Relaxed structures from a DFT study of an O vacancy near the interface of monoclinic HfO2(001) on amorphous SiO2

They can include metastable forms and reference structures, such as a clean host or a free molecule. Learned potentials proposed many of the starting structures, and made any amorphous part.

A periodic cell (Hf50O177Si39, charge -1, net moment 1 μB), relaxed in r2SCAN:
266
Lattice="11.4649 0 0 0.1224 11.5557 0 0 0 26.6217" pbc="T T T"
O 10.498 1.85 0.117
O 0.543 4.093 0.06
O 2.873 8.658 0.096
O 7.93 8.821 0.097
O 3.449 11.332 0.084
O 1.176 6.741 0.214
O 6.163 4.175 0.302
O 2.779 2.308 0.504
O 9.639 5.311 0.508
O 0.578 9.322 0.525
O 7.453 0.253 0.626
Hf 5.68 11.407 0.68
O 5.44 7.022 0.759
Hf 3.53 6.788 0.958
Hf 9.982 9.027 0.986
Hf 0.782 2.242 1.239
Hf 7.764 4.5 1.251
Hf 9.12 0.798 1.419
Hf 4.728 3.203 1.389
Hf 0.122 5.591 1.594
Hf 2.401 10.111 1.562
O 3.601 4.904 1.743
Hf 6.806 7.999 1.682
O 1.187 0.326 1.777
O 8.307 2.696 1.81
O 5.836 9.739 1.88
O 10.615 7.362 1.995
O 5.463 1.452 2.356
O 10.123 10.698 2.405
O 7.736 6.18 2.456
O 0.899 3.783 2.551
O 3.278 8.361 2.568
O 10.807 1.754 2.749
O 8.6 8.687 2.716
O 6.286 4.028 2.822
O 1.667 6.282 2.821
O 3.844 10.979 2.785
O 3.537 2.868 3.228
O 10.307 5.125 3.224
O 8.136 0.575 3.293
O 1.241 9.753 3.279
O 5.883 7.599 3.501
Hf 0.202 0.017 3.675
Hf 7.129 2.307 3.701
Hf 2.605 4.629 3.709
Hf 9.476 6.987 3.715
Hf 4.823 9.367 3.761
Hf 3.955 1.069 4.042
Hf 1.761 7.945 4.141
Hf 8.652 10.315 4.114
Hf 10.842 3.366 4.171
Hf 6.301 5.699 4.179
O 1.919 0.811 4.41
O 6.637 10.065 4.448
O 8.837 3.051 4.509
O 4.304 5.411 4.465
O 11.209 7.578 4.554
O 5.852 1.333 5.037
O 1.295 3.655 5.104
O 8.205 5.948 5.108
O 10.536 10.571 5.054
O 3.633 8.271 5.159
O 11.134 1.49 5.354
O 6.583 3.798 5.387
O 2.048 6.096 5.415
O 8.928 8.408 5.356
O 4.354 10.747 5.351
O 3.578 2.054 5.91
O 1.344 8.984 5.925
O 8.265 11.305 5.949
O 10.477 4.403 5.957
O 5.934 6.591 6.051
Hf 1.571 1.759 6.314
Hf 10.825 8.645 6.344
Hf 6.257 10.983 6.313
Hf 8.455 4.073 6.364
Hf 3.906 6.367 6.39
Hf 9.882 0.447 6.746
Hf 5.303 2.764 6.736
Hf 0.752 5.078 6.8
Hf 7.675 7.364 6.789
Hf 3.083 9.676 6.757
O 2.102 11.464 7.039
O 8.95 2.264 7.145
O 4.328 4.538 7.128
O 6.667 9.13 7.071
O 11.302 6.881 7.219
O 6.185 1.058 7.667
O 1.631 3.37 7.715
O 10.863 10.293 7.653
O 8.551 5.671 7.758
O 3.975 7.97 7.758
O 4.752 10.539 7.935
O 0.074 1.32 7.98
O 6.988 3.641 7.998
O 2.422 5.929 8.047
O 9.321 8.221 7.998
O 4.252 2.446 8.546
O 1.991 9.331 8.522
O 8.841 0.133 8.563
O 11.131 4.73 8.613
O 6.644 7.058 8.667
Hf 5.644 8.824 8.943
Hf 1.056 11.146 8.903
Hf 7.914 1.924 8.961
Hf 3.273 4.21 8.987
Hf 10.202 6.546 9.057
Hf 4.69 0.616 9.302
Hf 0.094 2.936 9.437
Hf 9.373 9.839 9.372
Hf 7.063 5.224 9.456
Hf 2.467 7.575 9.455
O 2.676 0.294 9.66
O 7.363 9.593 9.672
O 5.027 4.915 9.834
O 9.59 2.535 9.912
O 0.51 7.094 9.919
O 11.261 10.14 10.217
O 6.582 0.862 10.265
O 1.999 3.183 10.322
O 8.96 5.461 10.388
O 4.396 7.757 10.376
O 5.107 10.248 10.511
O 0.416 1.009 10.594
O 7.262 3.347 10.562
O 2.772 5.641 10.675
O 9.668 7.982 10.66
O 4.291 1.633 11.083
O 2.091 8.793 11.133
O 8.957 10.899 11.17
O 11.258 3.973 11.288
O 6.636 6.126 11.419
Hf 2.285 1.216 11.539
Hf 4.677 5.919 11.626
Hf 7.034 10.428 11.607
Hf 0.089 8.179 11.721
Hf 6.121 2.203 11.809
Hf 9.174 3.782 11.755
Hf 3.85 9.441 11.898
Hf 10.739 11.48 11.889
Hf 1.544 4.627 12.07
Hf 8.414 6.953 12.256
O 7.399 8.679 12.274
O 2.995 11.118 12.304
O 4.97 3.864 12.51
O 1.455 6.928 12.716
O 10.987 9.742 12.746
O 7.141 0.636 12.911
O 9.615 1.464 12.883
O 2.482 2.901 12.884
O 10.444 6.719 12.9
O 4.038 7.672 13.004
O 7.588 3.021 13.084
O 5.418 10.477 13.103
O 0.703 0.616 13.189
O 3.236 5.367 13.353
O 4.744 1.593 13.607
Si 3.959 3.099 13.557
O 9.775 4.291 13.559
Si 8.232 1.644 13.674
Si 2.755 6.888 13.663
Si 11.021 5.291 13.825
Si 5.019 0.048 14.232
O 8.064 6.8 14.226
O 1.634 9.818 14.317
Si 0.839 11.269 14.514
O 3.841 3.452 15.091
O 10.801 10.961 15.094
O 3.888 11.063 15.062
O 2.429 7.429 15.157
O 8.179 1.628 15.303
O 6.09 0.23 15.422
O 11.078 5.425 15.495
O 9.051 8.932 15.458
Si 8.306 7.479 15.642
Si 1.677 8.8 15.591
O 1.5 0.416 15.776
O 0.132 8.595 15.988
Si 10.371 9.671 15.987
Si 6.87 1.363 16.254
Si 2.917 11.152 16.328
O 6.906 7.732 16.409
O 5.991 2.729 16.454
Si 4.608 3.584 16.49
O 4.784 5.174 16.708
O 9.138 6.596 16.737
O 2.481 9.63 16.746
Si 10.499 5.766 16.961
O 10.143 10.199 17.487
O 3.49 0.37 17.554
O 3.563 3.032 17.586
O 4.66 7.714 17.598
O 7.199 0.767 17.725
O 0.135 6.677 17.738
Si 6.196 8.26 17.737
O 6.448 9.845 17.831
Si 4.229 6.168 17.866
O 10.241 4.56 18.085
O 2.647 6.045 18.076
Si 3.137 1.714 18.394
O 1.561 1.697 18.709
Si 7.076 11.046 18.717
Si 1.263 6.369 18.832
Si 10.094 10.532 19.05
O 4.985 5.65 19.2
O 6.718 7.645 19.163
O 10.82 0.313 19.37
O 8.511 10.697 19.415
Si 10.8 4.326 19.616
O 4.036 1.721 19.72
O 0.756 5.113 19.726
Si 0.427 1.425 19.833
O 1.446 7.667 19.759
O 10.811 9.34 19.894
O 5.954 11.309 19.857
O 11.048 2.78 19.994
Si 6.162 6.387 20.011
O 7.376 5.374 20.274
Si 0.777 8.9 20.526
O 1.868 10.11 20.48
Si 4.873 0.749 20.691
O 9.815 4.848 20.807
O 1.208 0.975 21.205
O 5.487 6.78 21.443
O 5.922 1.664 21.505
Si 8.366 4.984 21.489
Si 2.238 11.229 21.606
O 3.844 11.539 21.578
O 5.251 4.15 21.964
O 7.796 3.575 22.132
O 0.546 8.501 22.082
Si 6.295 2.971 22.36
Si 5.064 5.661 22.537
O 8.329 6.183 22.614
O 1.752 10.613 23.048
O 3.578 5.805 23.094
Si 0.76 9.353 23.436
O 6.05 5.806 23.81
O 6.083 2.46 23.893
Si 7.435 6.599 23.929
O 10.794 9.85 23.971
O 7.134 8.159 24.216
O 10.104 0.725 24.347
O 11.233 3.001 24.426
O 1.743 4.649 24.364
O 8.283 10.404 24.495
O 3.539 1.446 24.585
Si 3.246 5.175 24.561
O 1.336 8.408 24.609
O 10.762 5.53 24.757
Si 9.801 10.783 24.817
Si 4.83 2.432 24.899
O 4.184 3.901 24.933
Si 0.358 4.365 25.073
Si 11.088 1.625 25.216
O 8.19 6.023 25.241
Si 7.273 9.397 25.281
O 1.125 1.069 25.653
O 3.453 6.236 25.701
O 5.944 10.19 25.704
Si 9.709 6.23 25.762
Si 2.758 1.103 25.972
O 10.149 7.744 25.996
Si 1.372 8.227 26.209
O 5.232 1.836 26.369
O 9.965 10.778 26.433

A periodic cell (Hf50O177Si39, charge -2), relaxed in r2SCAN:
266
Lattice="11.4649 0 0 0.1224 11.5557 0 0 0 26.6217" pbc="T T T"
O 0.542 4.076 0.05
O 10.514 1.823 0.104
O 2.88 8.645 0.089
O 7.944 8.813 0.103
O 3.47 11.322 0.078
O 1.165 6.732 0.184
O 6.201 4.174 0.306
O 2.793 2.3 0.497
O 9.651 5.307 0.496
O 0.591 9.314 0.519
O 7.466 0.241 0.615
Hf 5.691 11.401 0.712
O 5.442 7.03 0.761
Hf 3.534 6.785 0.985
Hf 9.999 9.014 0.994
Hf 0.797 2.226 1.231
Hf 7.797 4.484 1.268
Hf 9.134 0.776 1.417
Hf 4.767 3.198 1.398
Hf 0.139 5.582 1.585
Hf 2.421 10.101 1.563
O 3.638 4.892 1.74
Hf 6.826 7.976 1.692
O 1.212 0.314 1.767
O 8.336 2.673 1.805
O 5.882 9.731 1.893
O 10.639 7.353 1.995
O 5.49 1.436 2.351
O 10.146 10.677 2.394
O 0.925 3.773 2.534
O 7.756 6.165 2.465
O 3.304 8.359 2.563
O 10.825 1.731 2.729
O 8.624 8.664 2.728
O 6.316 4.006 2.827
O 1.708 6.278 2.782
O 3.881 10.97 2.768
O 3.569 2.858 3.222
O 10.312 5.104 3.182
O 8.152 0.546 3.283
O 1.266 9.744 3.278
O 5.897 7.582 3.498
Hf 0.225 0.008 3.678
Hf 7.159 2.286 3.712
Hf 2.637 4.623 3.7
Hf 9.503 6.97 3.731
Hf 4.856 9.36 3.765
Hf 3.982 1.06 4.048
Hf 10.86 3.35 4.149
Hf 1.783 7.933 4.147
Hf 8.683 10.295 4.131
Hf 6.336 5.688 4.202
O 1.949 0.797 4.397
O 8.862 3.019 4.502
O 4.341 5.383 4.464
O 6.667 10.033 4.467
O 11.24 7.544 4.561
O 5.88 1.323 5.036
O 10.564 10.568 5.047
O 1.32 3.639 5.075
O 8.239 5.938 5.121
O 3.662 8.267 5.149
O 11.162 1.484 5.337
O 4.389 10.742 5.346
O 6.623 3.791 5.395
O 2.091 6.085 5.369
O 8.968 8.39 5.379
O 3.608 2.05 5.902
O 10.488 4.423 5.865
O 1.372 8.949 5.933
O 8.292 11.302 5.94
O 5.968 6.595 6.051
Hf 1.598 1.752 6.313
Hf 6.289 10.964 6.331
Hf 8.496 4.058 6.377
Hf 3.936 6.364 6.386
Hf 10.854 8.581 6.393
Hf 9.917 0.427 6.749
Hf 5.33 2.763 6.749
Hf 0.773 5.046 6.753
Hf 7.724 7.342 6.844
Hf 3.115 9.67 6.754
O 2.134 11.454 7.018
O 8.977 2.245 7.143
O 4.38 4.552 7.14
O 6.72 9.126 7.102
O 11.318 6.821 7.228
O 10.885 10.263 7.644
O 6.219 1.052 7.668
O 1.711 3.368 7.681
O 8.557 5.628 7.791
O 4.013 7.961 7.751
O 4.782 10.534 7.936
O 0.112 1.312 7.952
O 7.001 3.611 8.004
O 2.431 5.937 8.008
O 9.358 8.162 8.039
O 11.067 4.595 8.397
O 8.854 0.093 8.547
O 4.277 2.453 8.543
O 2.051 9.339 8.509
O 6.639 7.04 8.683
Hf 7.909 1.883 8.948
Hf 1.085 11.12 8.891
Hf 3.278 4.232 8.978
Hf 5.653 8.818 8.962
Hf 10.31 6.35 9.18
Hf 4.677 0.627 9.325
Hf 9.384 9.783 9.37
Hf 0.13 2.917 9.452
Hf 7.046 5.204 9.475
Hf 2.487 7.575 9.456
O 2.699 0.293 9.658
O 7.374 9.562 9.713
O 0.521 7.271 9.828
O 9.658 2.476 9.883
O 5.039 4.878 9.877
O 11.244 10.116 10.206
O 6.577 0.856 10.27
O 2 3.198 10.309
O 4.413 7.757 10.391
O 0.456 0.912 10.498
O 7.355 3.297 10.536
O 8.813 5.494 10.463
O 5.116 10.25 10.525
O 2.753 5.641 10.615
O 9.666 7.956 10.723
O 11.158 4.865 10.8
O 4.292 1.664 11.093
O 2.101 8.865 11.113
O 8.951 10.964 11.143
O 6.603 6.138 11.523
Hf 2.237 1.291 11.555
Hf 9.444 3.695 11.621
Hf 4.624 5.916 11.639
Hf 7.046 10.468 11.611
Hf 11.526 8.306 11.693
Hf 10.597 0.042 11.827
Hf 6.135 2.263 11.795
Hf 3.82 9.504 11.91
Hf 1.346 4.611 11.982
Hf 8.389 6.986 12.317
O 7.513 8.752 12.331
O 2.996 11.191 12.338
O 4.952 3.894 12.502
O 1.379 6.943 12.609
O 10.997 9.898 12.723
O 9.591 1.649 12.839
O 7.159 0.687 12.892
O 2.468 2.909 12.898
O 3.957 7.706 12.999
O 7.534 3.105 13.105
O 10.427 7.076 13.098
O 5.436 10.511 13.105
O 0.657 0.67 13.171
O 9.345 4.923 13.162
O 3.14 5.38 13.273
Si 3.936 3.129 13.539
O 4.734 1.627 13.634
Si 2.657 6.894 13.582
Si 8.193 1.742 13.651
Si 10.81 5.496 13.713
Si 5 0.079 14.226
O 7.931 6.892 14.279
O 1.583 9.813 14.274
Si 0.784 11.267 14.456
O 3.869 3.56 15.061
O 2.296 7.396 15.092
O 3.892 11.047 15.066
O 10.754 10.999 15.088
O 8.176 1.674 15.288
O 6.084 0.259 15.413
O 10.774 5.314 15.391
Si 1.599 8.789 15.541
O 8.957 9.018 15.504
O 1.47 0.396 15.722
Si 8.222 7.56 15.679
O 11.52 8.623 15.964
Si 10.316 9.719 15.983
Si 6.865 1.395 16.231
Si 2.871 11.127 16.29
O 5.982 2.753 16.455
Si 4.599 3.608 16.476
O 6.832 7.777 16.469
O 2.43 9.6 16.695
O 4.798 5.181 16.783
O 9.083 6.688 16.769
Si 10.384 5.749 16.894
O 3.403 0.337 17.55
O 3.521 3.006 17.519
O 10.134 10.236 17.497
O 0.144 6.583 17.561
O 4.588 7.741 17.637
O 7.193 0.798 17.708
Si 6.112 8.316 17.777
O 6.357 9.902 17.839
Si 4.196 6.184 17.901
O 10.129 4.578 18.061
O 2.616 6.025 18.073
Si 3.076 1.709 18.348
O 1.499 1.728 18.675
Si 1.198 6.366 18.744
Si 7.03 11.091 18.703
Si 10.041 10.562 19.053
O 6.638 7.727 19.214
O 4.918 5.713 19.271
O 10.757 0.347 19.376
O 8.455 10.714 19.404
Si 10.723 4.348 19.58
O 1.324 7.697 19.638
O 3.967 1.741 19.683
O 0.671 5.146 19.672
Si 0.377 1.454 19.809
O 10.738 9.378 19.926
O 5.922 11.371 19.851
O 10.996 2.81 19.969
Si 6.109 6.455 20.055
O 7.329 5.438 20.276
O 1.817 10.115 20.441
Si 0.721 8.907 20.491
Si 4.81 0.789 20.667
O 9.76 4.872 20.784
O 1.166 0.991 21.172
O 5.836 1.715 21.494
Si 8.32 5.014 21.478
O 5.466 6.836 21.503
O 3.791 11.552 21.542
Si 2.187 11.236 21.568
O 5.221 4.196 21.978
O 0.556 8.473 22.048
O 7.756 3.595 22.097
Si 6.255 3.003 22.354
Si 5.043 5.697 22.576
O 8.302 6.197 22.615
O 1.708 10.613 23.008
O 3.557 5.835 23.128
Si 0.745 9.333 23.407
O 6.04 5.815 23.841
O 6.085 2.476 23.885
Si 7.427 6.61 23.944
O 10.767 9.808 23.931
O 7.127 8.168 24.227
O 10.135 0.692 24.329
O 11.233 2.979 24.417
O 1.742 4.626 24.362
O 8.279 10.406 24.499
O 3.559 1.439 24.584
Si 3.236 5.168 24.583
O 1.342 8.419 24.593
O 10.761 5.514 24.741
Si 9.807 10.757 24.806
Si 4.842 2.432 24.905
O 4.189 3.899 24.93
Si 0.352 4.346 25.066
Si 11.105 1.6 25.207
O 8.2 6.027 25.237
Si 7.274 9.401 25.3
O 1.147 1.053 25.636
O 3.444 6.218 25.727
O 5.945 10.187 25.721
Si 9.721 6.227 25.754
Si 2.778 1.092 25.971
O 10.162 7.74 25.984
Si 1.379 8.222 26.198
O 5.252 1.839 26.369
O 9.984 10.753 26.416

A periodic cell (Hf50O177Si39, charge +2), relaxed in HSE06:
266
Lattice="11.4649 0 0 0.1224 11.5557 0 0 0 26.6217" pbc="T T T"
O 0.52 4.07 0.043
O 10.484 1.825 0.09
O 2.879 8.634 0.083
O 7.937 8.842 0.102
O 3.439 11.312 0.089
O 1.189 6.723 0.218
O 6.115 4.136 0.294
O 2.772 2.284 0.503
O 0.588 9.294 0.499
O 7.45 0.257 0.61
O 9.643 5.279 0.552
Hf 5.685 11.397 0.631
O 5.465 6.999 0.751
Hf 3.553 6.776 0.913
Hf 9.992 9.014 0.951
Hf 0.772 2.231 1.199
Hf 7.723 4.498 1.216
Hf 9.113 0.798 1.385
Hf 4.692 3.182 1.363
Hf 2.393 10.093 1.535
Hf 0.12 5.582 1.572
Hf 6.814 8.004 1.659
O 1.176 0.308 1.771
O 8.286 2.698 1.802
O 3.589 4.903 1.753
O 5.824 9.732 1.873
O 10.622 7.355 2.002
O 5.455 1.457 2.361
O 10.111 10.7 2.391
O 0.894 3.774 2.534
O 7.734 6.172 2.453
O 3.267 8.354 2.564
O 10.807 1.752 2.728
O 8.604 8.678 2.707
O 6.286 4.036 2.812
O 1.646 6.27 2.84
O 3.827 10.961 2.789
O 3.521 2.852 3.217
O 10.321 5.123 3.241
O 8.13 0.568 3.276
O 1.23 9.737 3.268
O 5.881 7.591 3.486
Hf 0.319 11.553 3.626
Hf 7.124 2.297 3.652
Hf 2.609 4.62 3.67
Hf 9.479 6.972 3.682
Hf 4.816 9.349 3.725
Hf 3.954 1.054 4.004
Hf 10.841 3.356 4.131
Hf 6.3 5.697 4.147
Hf 1.749 7.934 4.112
Hf 8.646 10.308 4.072
O 1.915 0.799 4.401
O 6.634 10.049 4.45
O 8.838 3.04 4.505
O 4.303 5.407 4.47
O 11.204 7.578 4.562
O 5.843 1.319 5.033
O 10.521 10.553 5.041
O 1.285 3.641 5.096
O 8.196 5.936 5.112
O 3.622 8.253 5.157
O 11.131 1.47 5.333
O 4.354 10.72 5.349
O 6.582 3.783 5.374
O 2.047 6.076 5.419
O 8.921 8.393 5.351
O 3.577 2.05 5.89
O 1.347 8.971 5.934
O 8.263 11.309 5.927
O 10.483 4.383 5.962
O 5.939 6.599 6.046
Hf 1.581 1.746 6.247
Hf 8.465 4.068 6.31
Hf 3.915 6.375 6.344
Hf 10.825 8.65 6.301
Hf 6.262 10.976 6.27
Hf 9.874 0.447 6.683
Hf 5.303 2.748 6.681
Hf 3.088 9.668 6.725
Hf 0.763 5.063 6.751
Hf 7.678 7.365 6.756
O 2.093 11.45 7.032
O 4.339 4.535 7.121
O 6.686 9.133 7.096
O 8.952 2.263 7.152
O 11.294 6.856 7.211
O 10.85 10.314 7.635
O 6.198 1.066 7.665
O 1.628 3.364 7.708
O 8.55 5.665 7.764
O 3.974 7.972 7.765
O 4.762 10.538 7.931
O 0.073 1.329 7.956
O 6.986 3.636 7.986
O 2.427 5.928 8.041
O 9.341 8.223 7.991
O 8.822 0.134 8.537
O 4.249 2.431 8.518
O 11.137 4.709 8.649
O 2.007 9.329 8.55
O 6.648 7.047 8.681
Hf 1.059 11.133 8.849
Hf 7.88 1.901 8.896
Hf 3.303 4.2 8.905
Hf 5.64 8.818 8.914
Hf 10.226 6.52 8.973
Hf 4.676 0.605 9.27
Hf 0.114 2.879 9.349
Hf 9.364 9.873 9.308
Hf 7.048 5.203 9.385
Hf 2.459 7.563 9.42
O 2.668 0.297 9.645
O 7.377 9.547 9.716
O 5.045 4.902 9.841
O 9.611 2.536 9.915
O 0.489 7.115 9.913
O 11.239 10.144 10.189
O 6.554 0.854 10.263
O 1.953 3.229 10.305
O 8.906 5.467 10.422
O 4.387 7.735 10.395
O 7.304 3.322 10.548
O 5.11 10.21 10.515
O 0.426 1.024 10.551
O 2.794 5.596 10.639
O 9.659 7.962 10.63
O 4.274 1.639 11.06
O 8.947 10.934 11.144
O 2.074 8.692 11.203
Hf 2.295 1.167 11.524
O 11.215 3.953 11.488
O 6.644 6.129 11.462
Hf 9.163 3.656 11.643
Hf 4.672 5.903 11.615
Hf 7.034 10.452 11.582
Hf 0.099 8.241 11.701
Hf 6.084 2.203 11.794
Hf 10.732 11.533 11.825
Hf 1.595 4.565 11.907
Hf 3.854 9.398 11.915
Hf 8.419 7.064 11.979
O 7.459 8.695 12.348
O 2.967 11.059 12.267
O 4.947 3.866 12.507
O 1.229 6.629 12.691
O 11.02 9.832 12.678
O 9.604 1.669 12.789
O 2.466 2.872 12.841
O 7.167 0.671 12.866
O 7.591 3.072 13.05
O 3.874 7.568 12.975
O 0.686 0.625 13.145
O 9.152 5.106 13.095
O 10.263 7.233 13.142
O 5.428 10.48 13.076
O 3.115 5.267 13.318
O 4.73 1.585 13.57
Si 8.215 1.69 13.644
Si 3.929 3.095 13.553
Si 2.584 6.776 13.614
Si 5.01 0.043 14.223
Si 9.757 6.089 14.222
O 1.566 9.77 14.268
Si 0.814 11.244 14.457
O 8.406 6.83 14.762
O 3.885 11.039 15.031
O 10.76 11.002 15.028
O 3.812 3.439 15.08
O 2.22 7.357 15.071
O 8.175 1.666 15.259
O 6.112 0.245 15.367
O 10.552 5.45 15.483
Si 1.593 8.775 15.564
O 1.49 0.356 15.716
O 8.963 9.18 15.861
O 11.517 8.666 16.028
Si 8.396 7.693 16.145
Si 10.403 9.861 16.127
Si 6.864 1.377 16.23
Si 2.899 11.102 16.296
O 5.973 2.73 16.402
Si 4.569 3.551 16.497
O 4.736 5.138 16.723
O 6.901 7.703 16.653
O 2.485 9.563 16.665
Si 10.499 5.804 17.128
O 9.325 6.912 17.218
O 3.439 0.306 17.535
O 0.465 6.424 17.499
O 3.533 2.943 17.558
O 10.444 10.53 17.567
O 7.197 0.782 17.685
O 4.625 7.688 17.692
O 6.357 9.908 17.834
Si 6.104 8.329 17.908
Si 4.331 6.106 17.961
O 10.227 4.635 18.241
Si 3.108 1.641 18.404
O 2.807 5.916 18.37
Si 7.069 11.079 18.707
O 1.541 1.616 18.751
Si 1.357 6.369 18.853
Si 10.135 10.66 19.142
O 5.271 5.598 19.159
O 6.653 7.819 19.345
O 8.521 10.691 19.32
O 1.395 7.798 19.567
O 10.742 0.439 19.652
O 4.035 1.66 19.701
Si 10.833 4.4 19.777
O 0.715 5.287 19.852
O 10.802 9.412 19.926
O 6.004 11.335 19.882
Si 0.473 1.471 19.967
O 11.198 2.881 20.098
Si 6.239 6.457 20.111
O 7.52 5.555 20.398
Si 0.787 8.952 20.495
O 1.871 10.165 20.478
Si 4.891 0.744 20.711
O 9.863 4.846 20.985
O 1.299 1.018 21.3
O 5.923 1.688 21.499
O 5.43 6.779 21.476
Si 8.406 5.014 21.628
Si 2.283 11.228 21.646
O 3.891 11.513 21.605
O 5.251 4.156 21.957
O 0.607 8.472 22.033
O 7.783 3.594 22.166
Si 6.287 2.981 22.369
Si 5.034 5.646 22.556
O 8.364 6.152 22.799
O 3.541 5.771 23.086
O 1.786 10.567 23.059
Si 0.786 9.306 23.406
O 6.008 5.782 23.841
O 6.053 2.461 23.895
O 10.816 9.8 23.939
Si 7.386 6.561 24.039
O 10.129 0.679 24.315
O 7.099 8.124 24.274
O 11.236 2.964 24.403
O 1.678 4.694 24.356
Si 3.2 5.149 24.544
O 8.302 10.361 24.463
O 3.521 1.401 24.575
O 1.339 8.357 24.59
O 10.662 5.463 24.765
Si 9.822 10.738 24.776
Si 4.794 2.408 24.88
O 4.106 3.855 24.927
Si 0.31 4.341 25.055
Si 11.085 1.593 25.191
Si 7.282 9.393 25.273
O 8.098 5.996 25.395
O 1.119 1.065 25.677
O 3.455 6.199 25.688
O 5.956 10.192 25.687
Si 9.663 6.184 25.797
Si 2.755 1.079 25.967
O 10.127 7.69 26.014
Si 1.383 8.197 26.186
O 5.194 1.806 26.355
O 9.971 10.747 26.398
